Relaxed crystal structures

Y2SnTe (P4/mmm), relaxed in r2SCAN:
{"group": "P4/mmm", "cell": {"a": 4.394, "c": 6.183}, "sites": [["Sn", "1a", 0, 0, 0], ["Y", "1c", 0.5, 0.5, 0], ["Y", "1b", 0, 0, 0.5], ["Te", "1d", 0.5, 0.5, 0.5]]}

YScSb2 (P4/mmm), relaxed in r2SCAN:
{"group": "P4/mmm", "cell": {"a": 4.287, "c": 6.06}, "sites": [["Sb", "1a", 0, 0, 0], ["Sc", "1c", 0.5, 0.5, 0], ["Y", "1b", 0, 0, 0.5], ["Sb", "1d", 0.5, 0.5, 0.5]]}

YZrCN (R3m), relaxed in r2SCAN:
{"group": "R3m", "cell": {"a": 3.39, "c": 16.774}, "sites": [["Zr", "3a", 0, 0, 0], ["C", "3a", 0, 0, 0.7393], ["Y", "3a", 0, 0, 0.5], ["N", "3a", 0, 0, 0.2519]]}

YScSb2 (R-3m), relaxed in r2SCAN:
{"group": "R-3m", "cell": {"a": 4.278, "c": 20.926}, "sites": [["Sc", "3a", 0, 0, 0], ["Y", "3b", 0, 0, 0.5], ["Sb", "6c", 0, 0, 0.255]]}
